Relaxed point defects in Zr2Pd9Hg (P4/mmm)

Each is one defect in a periodic cell, named by the atoms that it adds and removes. Nearby atoms may have rearranged, and its site needn't be the most stable one. Unless it was free, the lattice is the bulk crystal's, which may come from another functional.

One interstitial H atom (HHg2Pd18Zr4), relaxed in r2SCAN with the lattice free:
25
Lattice="-4.0069 -4.0069 0 -8.0138 0 0 20.0346 0 -12.0865" pbc="T T T"
Pd 14.003 -2.027 -12.082
Pd 7.994 -2.027 -10.014
Pd 11.997 -2.027 -10.014
Pd 9.996 -0.025 -10.014
Pd 14.003 -0.021 -10.014
Pd 5.989 -2.027 -8.052
Zr 7.992 -0.023 -8.132
Zr 11.999 -0.023 -8.132
Pd 9.996 -2.027 -8.05
Pd 3.986 -2.027 -6.077
Pd 7.991 -2.027 -6.077
Pd 5.989 -0.024 -6.077
Pd 9.996 -0.022 -6.077
Pd -2.025 -2.027 -4.099
Pd 1.982 -2.027 -4.118
Zr -0.021 -0.023 -4.055
Zr 3.985 -0.023 -4.055
Pd -4.019 -2.027 -2.136
Pd -0.031 -2.027 -2.136
Pd -2.025 -0.033 -2.136
Pd 1.982 -0.014 -2.136
H -6.032 -2.027 -1.836
Pd -2.025 -2.027 -0.03
Hg -4.028 -0.023 -0.014
Hg -0.021 -0.023 -0.014
